Relaxed structures: Pd(111) on ZrO2(001) (tetragonal zirconia structure)

The metal film is strained to fit the substrate, and the learned potential PET-MAD placed it. DFT then relaxed the substrate's upper half and the film's two nearest planes, with the rest of the film rigid.

The substrate's slab alone (48 O and 24 Zr atoms), relaxed in r2SCAN+rVV10:
72
Lattice="3.5935 7.187 0 -7.187 7.187 0 0 0 29.6176" pbc="T T F"
O -1.832 3.592 5.5
O 1.761 3.592 5.5
O -5.426 7.185 5.5
O -1.832 7.185 5.5
O 1.761 7.185 5.5
O -1.832 10.779 5.5
Zr -0.037 3.592 6.444
Zr -3.631 7.185 6.444
Zr -0.037 7.185 6.444
Zr 3.556 7.185 6.444
Zr -3.631 10.779 6.444
Zr -0.037 10.779 6.444
O -0.031 1.795 7.387
O -3.624 5.389 7.387
O -0.031 5.389 7.387
O -3.624 8.982 7.387
O -0.031 8.982 7.387
O -3.624 12.576 7.387
O -1.819 3.592 8.101
O 1.775 3.592 8.101
O -5.412 7.186 8.101
O -1.819 7.186 8.101
O 1.775 7.186 8.101
O -1.819 10.779 8.101
Zr -1.796 1.796 9.085
Zr -5.389 5.389 9.085
Zr -1.796 5.389 9.085
Zr 1.798 5.389 9.085
Zr -5.389 8.983 9.085
Zr -1.796 8.983 9.085
O 0 1.797 10.118
O -3.594 5.39 10.118
O 0 5.39 10.118
O -3.593 8.984 10.118
O 0 8.984 10.118
O -3.593 12.577 10.118
O -1.797 3.594 10.739
O 1.796 3.593 10.738
O -5.391 7.187 10.739
O -1.797 7.186 10.738
O 1.796 7.188 10.738
O -1.798 10.78 10.739
Zr -3.592 3.592 11.733
Zr 0.003 3.593 11.733
Zr -7.185 7.186 11.733
Zr -3.592 7.184 11.733
Zr 0.002 7.185 11.733
Zr -3.592 10.779 11.735
O 0.049 1.797 12.695
O -3.694 5.388 12.694
O -0.09 5.39 12.695
O -3.556 8.98 12.693
O 0.038 8.981 12.694
O -3.683 12.577 12.691
O -1.831 3.592 13.466
O 1.769 3.594 13.467
O -5.423 7.185 13.472
O -1.832 7.183 13.466
O 1.767 7.188 13.466
O -1.833 10.776 13.47
Zr -5.182 5.388 14.396
Zr -1.589 5.387 14.398
Zr 2.002 5.391 14.396
Zr -5.656 8.983 14.398
Zr -2.061 8.98 14.399
Zr 1.532 8.983 14.4
O -0.238 1.804 15.332
O -3.414 5.382 15.33
O 0.177 5.385 15.332
O -3.828 8.982 15.328
O -0.236 8.981 15.332
O -3.418 12.577 15.327

The substrate's slab alone (48 O and 24 Zr atoms), relaxed in r2SCAN+rVV10:
72
Lattice="3.5935 7.187 0 -7.187 7.187 0 0 0 29.6176" pbc="T T F"
O -1.832 3.592 5.5
O 1.761 3.592 5.5
O -5.426 7.185 5.5
O -1.832 7.185 5.5
O 1.761 7.185 5.5
O -1.832 10.779 5.5
Zr -0.037 3.592 6.444
Zr -3.631 7.185 6.444
Zr -0.037 7.185 6.444
Zr 3.556 7.185 6.444
Zr -3.631 10.779 6.444
Zr -0.037 10.779 6.444
O -0.031 1.795 7.387
O -3.624 5.389 7.387
O -0.031 5.389 7.387
O -3.624 8.982 7.387
O -0.031 8.982 7.387
O -3.624 12.576 7.387
O -1.819 3.592 8.101
O 1.775 3.592 8.101
O -5.412 7.186 8.101
O -1.819 7.186 8.101
O 1.775 7.186 8.101
O -1.819 10.779 8.101
Zr -1.796 1.796 9.085
Zr -5.389 5.389 9.085
Zr -1.796 5.389 9.085
Zr 1.798 5.389 9.085
Zr -5.389 8.983 9.085
Zr -1.796 8.983 9.085
O 0 1.797 10.118
O -3.594 5.39 10.118
O 0 5.39 10.118
O -3.593 8.984 10.118
O 0 8.984 10.118
O -3.593 12.577 10.118
O -1.798 3.593 10.73
O 1.796 3.593 10.73
O -5.391 7.187 10.73
O -1.798 7.187 10.73
O 1.796 7.187 10.73
O -1.798 10.78 10.73
Zr -0.001 3.588 11.728
Zr -3.595 7.181 11.728
Zr -0.001 7.181 11.728
Zr -3.595 10.775 11.728
Zr -0.001 10.775 11.728
Zr -3.595 14.368 11.728
O -0.005 1.791 12.699
O -3.599 5.385 12.699
O -0.005 5.385 12.699
O -3.599 8.978 12.699
O -0.005 8.978 12.699
O -3.599 12.572 12.699
O -1.808 3.587 13.439
O 1.786 3.587 13.439
O -5.401 7.181 13.439
O -1.808 7.181 13.439
O 1.786 7.181 13.439
O -1.808 10.774 13.439
Zr -1.816 5.384 14.374
Zr 1.777 5.384 14.374
Zr -5.41 8.977 14.374
Zr -1.816 8.977 14.374
Zr 1.777 8.977 14.374
Zr -1.816 12.571 14.374
O -0.018 1.79 15.314
O -3.611 5.384 15.314
O -0.018 5.384 15.314
O -3.611 8.977 15.314
O -0.018 8.977 15.314
O -3.611 12.571 15.314

The strained film alone (48 Pd atoms), relaxed in r2SCAN+rVV10:
48
Lattice="3.5935 7.187 0 -7.187 7.187 0 0 0 29.6176" pbc="T T F"
Pd -1.113 2.255 17.447
Pd -2.61 4.651 17.447
Pd 0.085 4.651 17.447
Pd -6.803 7.047 17.447
Pd -4.107 7.047 17.447
Pd -1.412 7.047 17.447
Pd 1.283 7.047 17.447
Pd -5.605 9.442 17.447
Pd -2.91 9.442 17.447
Pd -0.215 9.442 17.447
Pd -4.407 11.838 17.447
Pd -1.712 11.838 17.447
Pd 0.175 1.404 19.732
Pd -1.323 3.8 19.732
Pd 1.373 3.8 19.732
Pd -5.515 6.196 19.732
Pd -2.82 6.196 19.732
Pd -0.125 6.196 19.732
Pd 2.57 6.196 19.732
Pd -4.317 8.591 19.732
Pd -1.622 8.591 19.732
Pd 1.073 8.591 19.732
Pd -3.119 10.987 19.732
Pd -0.424 10.987 19.732
Pd -2.717 2.952 21.987
Pd -0.022 2.952 21.987
Pd -4.214 5.347 21.987
Pd -1.519 5.347 21.987
Pd 1.176 5.347 21.987
Pd -5.711 7.743 21.987
Pd -3.016 7.743 21.987
Pd -0.321 7.743 21.987
Pd 2.374 7.743 21.987
Pd -4.514 10.139 21.987
Pd -1.818 10.139 21.987
Pd -3.316 12.534 21.987
Pd -1.319 2.153 24.234
Pd -2.817 4.549 24.234
Pd -0.122 4.549 24.234
Pd -4.314 6.944 24.234
Pd -1.619 6.944 24.234
Pd 1.076 6.944 24.234
Pd -5.811 9.34 24.234
Pd -3.116 9.34 24.234
Pd -0.421 9.34 24.234
Pd -4.613 11.736 24.234
Pd -1.918 11.736 24.234
Pd -3.416 14.131 24.234
